Relaxed structures from a DFT study of an O vacancy near the interface of SiO2 on the polar faces of 4H-SiC

They can include metastable forms and reference structures, such as a clean host or a free molecule. Learned potentials proposed many of the starting structures, and made any amorphous part.

A periodic cell (C182H16O125Si240, charge +1, net moment 1 μB), relaxed in HSE06:
563
Lattice="10.6704 11.089 0 -11.524 11.089 0 -0.8096 0.6209 25.9901" pbc="T T T"
C 4.058 4.622 0.525
C 3.627 15.722 0.507
C 3.162 7.616 0.631
C 2.735 18.71 0.636
C 0.967 5.295 0.735
C -4.945 6.86 0.713
C 6.149 6.856 0.711
C -2.824 9.025 0.718
C 8.265 9.029 0.706
C -3.564 12.128 0.744
C 7.533 12.131 0.745
C -6.591 12.712 0.66
C 4.504 12.723 0.66
C 0.535 16.386 0.73
C 1.885 2.377 0.776
C -1.085 3.049 0.805
C -1.915 6.065 0.816
C 0.181 8.286 0.816
C -5.796 9.811 0.794
C 5.301 9.814 0.791
C -8.784 10.557 0.771
C 2.315 10.557 0.772
C -0.677 11.199 0.782
C 10.419 11.201 0.778
C 1.457 13.467 0.772
C -1.514 14.136 0.804
C -4.495 14.974 0.791
C 6.603 14.976 0.788
C -2.347 17.153 0.82
C -0.25 19.376 0.814
Si 2.748 5.845 1.182
Si -7.899 13.976 1.25
Si 3.197 13.987 1.242
Si 2.319 16.938 1.177
Si -6.226 8.081 1.341
Si 4.87 8.082 1.338
Si -4.067 10.32 1.283
Si 7.029 10.324 1.284
Si -5.789 16.213 1.308
Si 5.305 16.215 1.299
Si 0.605 3.575 1.4
Si -2.363 4.317 1.401
Si -0.228 6.581 1.448
Si -3.247 7.316 1.361
Si 1.893 8.814 1.353
Si -1.117 9.495 1.391
Si -7.067 11.036 1.374
Si 4.032 11.042 1.371
Si -10.069 11.747 1.393
Si 1.031 11.748 1.393
Si -4.93 13.258 1.363
Si 6.167 13.263 1.361
Si 0.177 14.665 1.396
Si -2.791 15.405 1.404
Si -0.658 17.671 1.445
Si -3.676 18.408 1.357
Si 1.462 19.904 1.353
Si -1.549 20.587 1.384
Si -1.895 12.45 1.512
Si 9.202 12.452 1.512
C 2.75 5.839 3.132
C 2.321 16.929 3.128
C -3.223 7.316 3.242
C -6.222 8.069 3.223
C 4.875 8.07 3.221
C 1.905 8.802 3.239
C -4.065 10.309 3.199
C 7.032 10.311 3.199
C 4.034 11.035 3.248
C -4.931 13.237 3.246
C 6.167 13.239 3.245
C -7.904 13.982 3.173
C 3.193 13.986 3.168
C -5.798 16.197 3.205
C 5.299 16.198 3.2
C -3.652 18.407 3.239
C 1.476 19.892 3.239
C 0.619 3.606 3.275
C -2.362 4.355 3.272
C -0.222 6.569 3.299
C -1.098 9.518 3.269
C -7.064 11.032 3.25
C -10.057 11.754 3.271
C 1.041 11.754 3.269
C -1.924 12.474 3.343
C 9.174 12.475 3.344
C 0.191 14.695 3.271
C -2.791 15.443 3.272
C -0.65 17.658 3.296
C -1.528 20.609 3.264
Si 2.341 4.123 3.828
Si 4.446 6.339 3.828
Si -4.508 8.568 3.839
Si 6.589 8.571 3.838
Si -6.215 14.473 3.849
Si 4.882 14.475 3.846
Si 1.914 15.213 3.824
Si 4.019 17.427 3.826
Si 0.21 1.893 3.929
Si -0.653 4.842 3.899
Si -3.662 5.592 3.859
Si 1.497 7.069 3.857
Si -1.517 7.801 3.895
Si -7.493 9.303 3.87
Si 3.605 9.306 3.869
Si 0.618 10.023 3.885
Si -2.373 10.747 3.905
Si 8.724 10.749 3.905
Si -5.355 11.514 3.866
Si 5.743 11.517 3.866
Si -8.341 12.264 3.864
Si 2.757 12.267 3.86
Si -0.217 12.982 3.926
Si -3.227 13.719 3.896
Si 7.871 13.721 3.897
Si -1.08 15.931 3.896
Si -4.088 16.682 3.858
Si 1.069 18.158 3.854
Si -1.945 18.892 3.891
Si 0.189 21.112 3.885
C 2.345 4.125 5.738
C 4.454 6.343 5.731
C -4.507 8.564 5.738
C 6.59 8.566 5.737
C -6.211 14.469 5.748
C 4.887 14.469 5.745
C 1.918 15.214 5.733
C -4.082 16.685 5.748
C 4.027 17.431 5.729
C 1.068 18.161 5.747
C 0.203 1.897 5.801
C -0.653 4.848 5.777
C -3.654 5.594 5.75
C 1.495 7.072 5.751
C -1.511 7.805 5.775
C -7.489 9.302 5.762
C 3.608 9.304 5.762
C 0.623 10.028 5.777
C -2.373 10.752 5.783
C 8.725 10.755 5.784
C -5.354 11.504 5.757
C 5.744 11.506 5.757
C -8.339 12.261 5.764
C 2.758 12.262 5.76
C -0.225 12.985 5.797
C -3.227 13.72 5.774
C 7.871 13.721 5.776
C -1.081 15.937 5.772
C -1.939 18.897 5.771
C 0.195 21.118 5.778
Si 0.643 3.628 6.383
Si -2.367 4.36 6.377
Si 2.764 5.843 6.384
Si -0.214 6.577 6.373
Si -3.232 7.326 6.363
Si -6.212 8.065 6.369
Si 4.886 8.067 6.37
Si 1.909 8.797 6.39
Si -1.085 9.529 6.4
Si -4.081 10.275 6.396
Si 7.016 10.278 6.395
Si -7.059 11.024 6.39
Si 4.038 11.027 6.389
Si -10.041 11.756 6.405
Si 1.057 11.756 6.401
Si -1.944 12.482 6.384
Si 9.154 12.486 6.389
Si -4.938 13.224 6.376
Si 6.16 13.227 6.378
Si -7.91 13.98 6.389
Si 3.188 13.982 6.384
Si 0.216 14.717 6.377
Si -2.796 15.45 6.371
Si -5.794 16.2 6.359
Si 5.304 16.199 6.36
Si 2.338 16.932 6.38
Si -0.641 17.667 6.367
Si -3.659 18.417 6.36
Si 1.482 19.886 6.388
Si -1.513 20.62 6.399
C -5.366 5.113 8.243
C -3.231 7.334 8.239
C -2.79 15.448 8.248
C -5.794 16.203 8.242
C -0.635 17.673 8.242
C -3.66 18.425 8.235
C 0.651 3.631 8.262
C -2.359 4.359 8.256
C 2.763 5.843 8.284
C -0.207 6.583 8.25
C -6.207 8.065 8.264
C 4.89 8.067 8.266
C -9.187 8.799 8.278
C 1.911 8.798 8.28
C -1.082 9.535 8.283
C -4.08 10.28 8.286
C 7.018 10.284 8.286
C -7.059 11.021 8.286
C 4.038 11.024 8.285
C -10.041 11.762 8.295
C 1.057 11.759 8.29
C -1.944 12.479 8.254
C 9.156 12.485 8.263
C -4.94 13.215 8.258
C 6.159 13.219 8.26
C -7.907 13.975 8.289
C 3.191 13.976 8.282
C 0.223 14.718 8.254
C 2.336 16.932 8.277
C -1.509 20.627 8.282
Si -1.929 6.118 8.826
Si -1.479 14.194 8.839
Si -4.53 14.947 8.828
Si 6.571 14.95 8.836
Si -2.357 17.208 8.817
Si -1.047 3.11 8.856
Si 1.057 5.347 8.913
Si -4.929 6.833 8.886
Si -7.904 7.567 8.911
Si 3.193 7.568 8.914
Si 0.203 8.302 8.901
Si -2.797 9.047 8.902
Si -5.785 9.784 8.919
Si 5.313 9.79 8.916
Si -8.761 10.524 8.913
Si 2.336 10.524 8.913
Si -11.757 11.268 8.908
Si -0.659 11.266 8.902
Si -3.646 12.006 8.91
Si 7.453 12.012 8.914
Si -6.636 12.739 8.935
Si 4.461 12.744 8.935
Si -9.611 13.492 8.926
Si 1.489 13.49 8.916
Si -7.485 15.699 8.915
Si 3.611 15.699 8.913
Si 0.63 16.437 8.903
Si -5.355 17.923 8.884
Si -0.225 19.392 8.896
Si -3.224 20.138 8.899
C -1.026 3.102 10.723
C -1.927 6.126 10.675
C -1.465 14.182 10.696
C -4.537 14.936 10.679
C 6.568 14.942 10.686
C -2.357 17.214 10.664
C 1.06 5.346 10.827
C -4.926 6.833 10.782
C -7.899 7.569 10.816
C 3.199 7.57 10.822
C 0.201 8.297 10.792
C -2.798 9.048 10.797
C -5.783 9.784 10.823
C 5.316 9.793 10.818
C -8.765 10.527 10.802
C 2.334 10.524 10.803
C -11.759 11.277 10.799
C -0.661 11.274 10.791
C -3.642 12.012 10.82
C 7.461 12.019 10.824
C -9.611 13.502 10.835
C 1.489 13.498 10.819
C -7.477 15.699 10.824
C 3.618 15.7 10.819
C 0.629 16.434 10.81
C -5.352 17.922 10.783
C -0.228 19.387 10.785
C -3.224 20.138 10.794
C -6.636 12.737 10.864
C 4.461 12.744 10.864
Si -2.354 4.36 11.096
Si -2.785 15.445 11.07
Si -5.32 5.096 11.383
Si 2.771 5.844 11.447
Si -0.252 6.566 11.399
Si -3.211 7.302 11.386
Si 4.909 8.072 11.447
Si -9.196 8.8 11.409
Si 1.902 8.801 11.419
Si -1.08 9.545 11.39
Si -4.075 10.282 11.438
Si 7.026 10.289 11.431
Si -10.048 11.766 11.406
Si 1.051 11.766 11.399
Si -1.931 12.513 11.437
Si -4.912 13.252 11.442
Si 6.187 13.26 11.445
Si 0.185 14.709 11.436
Si -5.741 16.183 11.379
Si 2.342 16.934 11.444
Si -0.68 17.654 11.386
Si -3.634 18.392 11.381
Si -1.505 20.633 11.388
Si -1.499 1.433 11.452
Si 0.624 3.632 11.48
Si -6.192 8.061 11.459
Si -7.07 10.996 11.474
Si 4.027 11.006 11.473
Si -7.915 13.986 11.485
Si 3.18 13.992 11.492
C -2.339 4.345 12.82
C -2.777 15.427 12.792
C -5.273 5.086 13.262
C -0.276 6.538 13.303
C -3.191 7.272 13.282
C -9.216 8.797 13.282
C 1.885 8.796 13.301
C -1.077 9.561 13.259
C -4.076 10.284 13.331
C 7.026 10.293 13.321
C -10.044 11.77 13.265
C 1.053 11.767 13.257
C -5.694 16.17 13.273
C 2.36 16.948 13.347
C -0.709 17.623 13.289
C -3.615 18.361 13.282
C -1.504 20.65 13.258
C -1.499 1.467 13.426
C 2.798 5.859 13.358
C -6.174 8.056 13.402
C 4.929 8.075 13.385
C -7.073 10.977 13.399
C 4.024 10.992 13.398
C -1.935 12.537 13.406
C -4.893 13.267 13.386
C 6.203 13.277 13.374
C -7.926 13.996 13.439
C 0.148 14.71 13.379
C 0.606 3.649 13.486
C 3.16 14.013 13.454
Si -3.453 5.441 13.79
Si -1.497 7.82 13.841
Si -3.146 13.962 13.845
Si -1.305 15.873 13.806
Si -3.855 16.526 13.775
Si -1.921 18.908 13.847
Si -2.734 2.889 13.873
Si -0.896 4.804 13.862
Si -6.541 6.299 13.912
Si 4.561 6.325 13.868
Si 1.43 7.07 13.895
Si 6.674 8.541 13.948
Si -10.475 10.045 13.873
Si 0.619 10.05 13.879
Si -2.364 10.778 13.921
Si 8.739 10.79 13.912
Si -6.18 14.492 13.928
Si 0.998 18.161 13.881
Si 0.237 1.878 14.008
Si -4.43 8.528 13.958
Si -7.541 9.211 14.025
Si 3.566 9.234 14.02
Si -5.356 11.517 13.97
Si 5.747 11.535 13.957
Si -8.358 12.226 13.954
Si 2.732 12.243 13.96
Si -0.203 12.965 13.97
Si 4.925 14.51 13.951
Si 1.822 15.284 14.024
Si 2.332 4.192 14.073
C -2.379 4.416 15.137
C -2.734 15.46 15.094
H 0.83 18.237 15.326
H 1.297 7.09 15.352
O -6.32 6.162 15.541
O 4.781 6.219 15.512
O -1.549 7.952 15.472
O -10.424 10.204 15.518
O 0.661 10.222 15.524
O 8.742 10.543 15.542
O -1.991 19.053 15.481
O -4.099 8.571 15.59
O 6.992 8.588 15.583
O -7.783 8.936 15.642
O 3.353 8.97 15.648
O -2.357 10.524 15.555
O -5.497 11.55 15.592
O 5.624 11.572 15.573
O -8.568 12.115 15.586
O 2.5 12.129 15.59
O -0.035 12.756 15.633
O -6.136 14.713 15.585
O 5.08 14.724 15.581
O 1.542 15.561 15.637
O 0.435 1.648 15.668
O 2.413 4.446 15.763
Si -2.601 9.011 16.117
Si -3.037 20.13 16.111
H -2.407 4.457 16.222
Si -9.988 11.614 16.213
Si 1.067 11.653 16.204
H -2.689 15.475 16.175
Si -6.086 16.113 16.35
Si 4.733 16.003 16.508
O -4.683 16.439 17.011
H -0.733 1.748 17.056
O 2.518 6.803 17.141
Si -8.049 8.223 17.088
Si 3.126 8.327 17.121
Si 5.761 11.937 17.124
H -1.237 13.077 17.061
Si 1.94 16.209 17.075
O 1.988 17.822 17.059
Si 2.64 5.216 17.158
Si -5.365 11.837 17.159
O -4.139 12.867 17.348
O 7.016 12.931 17.295
O 3.423 15.654 17.386
O -4.861 5.284 17.647
O -2.335 8.956 17.686
O 4.441 12.671 17.711
O -7.195 16.063 17.656
O -2.799 20.127 17.685
O -6.598 8.166 17.781
O 4.59 8.227 17.795
O -9.856 11.457 17.811
O 1.152 11.518 17.808
O -6.692 12.585 17.767
O -1.094 1.578 17.935
O -5.123 10.413 17.891
O 5.993 10.526 17.888
O -1.557 13.031 17.969
O -9.052 9.055 18.05
O 2.134 9.169 18.076
O 1.029 15.685 18.305
O 1.848 4.566 18.388
Si 8.163 13.264 18.38
Si -3.045 13.355 18.434
Si -3.9 16.393 18.448
O -2.404 3.791 18.564
Si -5.551 9.031 18.63
O -2.89 17.626 18.574
O -2.144 6.477 18.709
Si 5.526 9.205 18.678
O -3.227 14.967 18.663
Si -2.716 7.982 18.913
Si -9.62 10.282 18.931
Si 1.433 10.363 18.932
Si -3.189 19.187 18.93
O -4.327 8.045 18.971
Si 4.086 13.375 19.128
Si -5.275 5.094 19.241
O 6.769 8.332 19.18
Si -7.121 13.154 19.215
O 2.523 13.731 19.241
Si -6.594 16.124 19.341
O -8.703 13.455 19.355
Si -2.458 5.098 19.515
O 5.002 14.637 19.457
O -5.121 16.701 19.478
O 0.02 9.986 19.607
O -6.435 14.566 19.606
Si 1.41 14.822 19.634
Si 1.846 3.599 19.713
H -6.326 6.005 19.682
O 7.717 12.52 19.747
O -0.354 21.135 19.673
O -3.388 12.544 19.784
H 3.964 5.881 20.008
O -6.225 9.442 20.027
O 4.692 9.614 19.974
O 0.382 3.088 20.107
O -3.937 5.301 20.126
O -8.567 10.575 20.154
O 2.399 10.76 20.188
O 0.089 14.086 20.199
O -2.363 19.587 20.23
O -2.099 8.587 20.261
O -6.55 12.13 20.291
O 4.48 12.298 20.256
O -1.421 4.876 20.729
Si -7.032 10.644 20.704
Si 3.954 10.846 20.682
Si -1.027 9.661 20.797
Si -1.42 20.754 20.821
O 1.977 15.757 20.857
O 2.409 4.458 20.988
Si 8.2 12.208 21.25
Si -0.615 3.6 21.303
O 9.185 10.916 21.274
O -1.855 10.962 21.293
Si -2.871 12.236 21.279
O -1.603 2.412 21.715
O -2.004 13.545 21.71
Si -0.396 13.848 21.749
O 1.055 6.596 21.767
O 0.553 17.739 21.763
O -0.22 8.956 22.014
O -0.662 20.101 22.09
Si 1.609 5.144 22.241
O 4.438 10.741 22.221
O -4.195 11.987 22.199
O 6.877 11.993 22.172
Si 1.204 16.311 22.176
O -6.573 10.602 22.251
O 0.342 4.143 22.509
O 0.023 15.234 22.543
Si 0.209 7.589 22.742
Si -0.252 18.707 22.777
Si -5.481 11.492 23.078
Si 5.589 11.532 23.063
O -1.118 6.774 23.22
O -1.582 17.878 23.229
O 2.117 16.611 23.483
O 2.489 5.413 23.562
O -6.325 12.629 23.82
O 4.811 12.678 23.862
O 1.17 7.894 24.01
O 0.72 18.99 24.044
O -2.274 4.46 24.132
O -2.713 15.545 24.134
O 3.658 14.789 24.232
O -1.339 2.038 24.334
O -6.025 5.992 24.325
O -7.168 8.185 24.289
O -4.426 8.247 24.301
O 3.935 8.194 24.28
O -8.735 10.11 24.345
O 2.361 10.107 24.346
O 6.138 10.63 24.271
O -4.929 10.653 24.326
O -1.765 13.121 24.339
O -7.368 14.776 24.254
O -6.478 17.084 24.315
O -4.854 19.327 24.301
O -2.389 10.375 24.359
O -11.108 11.25 24.352
O -0.007 11.246 24.358
O -8.904 12.671 24.384
O 2.204 12.659 24.382
O -2.834 21.481 24.351
Si -1.512 5.874 24.497
Si -1.95 16.957 24.497
Si -7.848 16.236 24.643
Si 3.241 16.27 24.604
Si -5.785 7.513 24.837
Si 5.308 7.512 24.837
Si -8.666 8.557 24.777
Si 2.436 8.555 24.771
Si 7.298 9.675 24.841
Si -7.443 13.276 24.766
Si 3.648 13.298 24.768
Si -3.781 9.666 24.859
Si -9.608 11.32 24.921
Si 1.494 11.317 24.923
Si -1.47 11.624 24.916
Si 9.622 11.634 24.907
Si -2.301 3.12 25.074
Si -2.735 14.208 25.073
O -0.103 5.666 25.314
O -0.538 16.752 25.309
O -2.544 6.768 25.374
O -4.08 13.223 25.357
O 7.028 13.22 25.361
O -2.982 17.847 25.379
H 0.993 3.007 25.672
H -0.651 8.861 25.711
H -6.638 10.443 25.692
H 4.463 10.447 25.689
H 0.566 14.097 25.668
H -5.273 15.583 25.687
H 5.825 15.585 25.684
H -1.078 19.951 25.709
